Relaxed structures: R-3m Bi2Te3(0001) on I4/mcm KInTe2(100)

4 cells of Bi2Te3(0001) on 1 of KInTe2(100), with [10-10] along [001]; the film is strained by −1.9% and −3.6% in the plane and +3.3% along its normal. The learned potential PET-MAD placed the film on the substrate, for up to three pairs of terminations. DFT then relaxed up to 6 Å on each side of the interface, with the rest of the substrate held and the rest of the film rigid, and the same atoms of each slab alone.

The interface (24 Bi, 12 In, 12 K and 60 Te atoms), relaxed in r2SCAN+rVV10:
108
Lattice="7.3357 0 0 0 8.6211 0 0 0 71.68" pbc="T T F"
Te 7.334 1.601 7.351
Te 3.667 7.028 7.357
In 1.832 0.004 8.79
In 5.503 0.004 8.789
K 1.837 4.316 9.068
K 5.497 4.314 9.069
Te 3.667 1.516 10.331
Te 7.334 7.109 10.332
Te -0.001 2.77 11.722
Te 3.67 5.85 11.723
K 1.834 0 13.225
K 5.502 0 13.225
In 1.834 4.311 13.225
In 5.502 4.311 13.225
Te 3.668 2.788 14.747
Te 0 5.833 14.747
Te 0 1.523 16.012
Te 3.668 7.098 16.012
In 1.834 0 17.535
In 5.502 0 17.535
K 1.834 4.311 17.535
K 5.502 4.311 17.535
Te 3.668 1.523 19.058
Te 0 7.098 19.058
Te 0 2.788 20.323
Te 3.668 5.833 20.323
K 1.834 0 21.846
K 5.502 0 21.846
In 1.834 4.311 21.846
In 5.502 4.311 21.846
Te 3.668 2.788 23.368
Te 0 5.833 23.368
Te 0 1.523 24.634
Te 3.668 7.098 24.634
In 1.834 0 26.156
In 5.502 0 26.156
K 1.834 4.311 26.156
K 5.502 4.311 26.156
Te 3.668 1.526 27.669
Te 0.001 7.093 27.668
Te 7.332 2.736 28.948
Te 3.664 5.875 28.948
K 1.842 0.002 30.431
In 1.838 4.292 30.442
In 5.505 4.317 30.443
K 5.505 8.61 30.413
Te 3.683 2.771 31.917
Te 0.016 5.84 31.914
Te 2.219 1.012 34.855
Te 5.963 3.21 34.856
Te 2.294 5.359 34.857
Te 5.886 7.556 34.858
Bi 4.72 1.073 36.618
Bi 1.043 3.204 36.634
Bi 4.71 5.363 36.634
Bi 1.053 7.495 36.617
Te 7.182 1.051 38.703
Te 3.531 3.225 38.741
Te 7.199 5.344 38.739
Te 3.514 7.518 38.702
Bi 2.331 1.05 40.82
Bi 5.999 3.205 40.82
Bi 2.331 5.361 40.82
Bi 5.999 7.516 40.82
Te 4.786 1.052 42.6
Te 1.118 3.207 42.6
Te 4.786 5.362 42.6
Te 1.118 7.517 42.6
Te 7.196 1.052 45.713
Te 3.529 3.207 45.713
Te 7.196 5.362 45.713
Te 3.529 7.518 45.713
Bi 2.319 1.051 47.491
Bi 5.987 3.206 47.491
Bi 2.319 5.361 47.491
Bi 5.987 7.516 47.491
Te 4.768 1.051 49.594
Te 1.101 3.206 49.594
Te 4.768 5.362 49.594
Te 1.101 7.517 49.594
Bi 7.221 1.05 51.696
Bi 3.554 3.205 51.696
Bi 7.221 5.361 51.696
Bi 3.554 7.516 51.696
Te 2.341 1.052 53.476
Te 6.008 3.207 53.476
Te 2.341 5.362 53.476
Te 6.008 7.517 53.476
Te 4.751 1.052 56.589
Te 1.083 3.207 56.589
Te 4.751 5.362 56.589
Te 1.083 7.518 56.589
Bi 7.209 1.051 58.367
Bi 3.541 3.206 58.367
Bi 7.209 5.361 58.367
Bi 3.541 7.516 58.367
Te 2.336 1.054 60.459
Te 6.004 3.209 60.459
Te 2.336 5.364 60.459
Te 6.004 7.52 60.459
Bi 4.802 1.054 62.573
Bi 1.134 3.209 62.573
Bi 4.802 5.364 62.573
Bi 1.134 7.519 62.573
Te 7.264 1.056 64.341
Te 3.596 3.211 64.341
Te 7.264 5.367 64.341
Te 3.596 7.522 64.341

The strained slab of R-3m Bi2Te3(0001) alone (24 Bi and 36 Te atoms), relaxed in r2SCAN+rVV10:
60
Lattice="7.3357 0 0 0 8.6211 0 0 0 43.2" pbc="T T F"
Te 2.258 1.045 6.852
Te 5.926 3.201 6.852
Te 2.258 5.356 6.852
Te 5.926 7.511 6.852
Bi 4.721 1.048 8.621
Bi 1.054 3.204 8.621
Bi 4.721 5.359 8.621
Bi 1.054 7.514 8.621
Te 7.184 1.049 10.736
Te 3.517 3.204 10.736
Te 7.184 5.36 10.736
Te 3.517 7.515 10.736
Bi 2.31 1.048 12.827
Bi 5.978 3.203 12.827
Bi 2.31 5.358 12.827
Bi 5.978 7.514 12.827
Te 4.765 1.049 14.607
Te 1.097 3.204 14.607
Te 4.765 5.36 14.607
Te 1.097 7.515 14.607
Te 7.176 1.049 17.72
Te 3.508 3.205 17.72
Te 7.176 5.36 17.72
Te 3.508 7.515 17.72
Bi 2.298 1.048 19.498
Bi 5.966 3.204 19.498
Bi 2.298 5.359 19.498
Bi 5.966 7.514 19.498
Te 4.748 1.048 21.601
Te 1.08 3.204 21.601
Te 4.748 5.359 21.601
Te 1.08 7.514 21.601
Bi 7.201 1.048 23.703
Bi 3.533 3.203 23.703
Bi 7.201 5.358 23.703
Bi 3.533 7.514 23.703
Te 2.32 1.049 25.483
Te 5.988 3.204 25.483
Te 2.32 5.36 25.483
Te 5.988 7.515 25.483
Te 4.731 1.049 28.596
Te 1.063 3.205 28.596
Te 4.731 5.36 28.596
Te 1.063 7.515 28.596
Bi 7.188 1.048 30.374
Bi 3.521 3.204 30.374
Bi 7.188 5.359 30.374
Bi 3.521 7.514 30.374
Te 2.316 1.051 32.466
Te 5.984 3.207 32.466
Te 2.316 5.362 32.466
Te 5.984 7.517 32.466
Bi 4.781 1.051 34.58
Bi 1.113 3.206 34.58
Bi 4.781 5.362 34.58
Bi 1.113 7.517 34.58
Te 7.243 1.054 36.348
Te 3.575 3.209 36.348
Te 7.243 5.364 36.348
Te 3.575 7.519 36.348
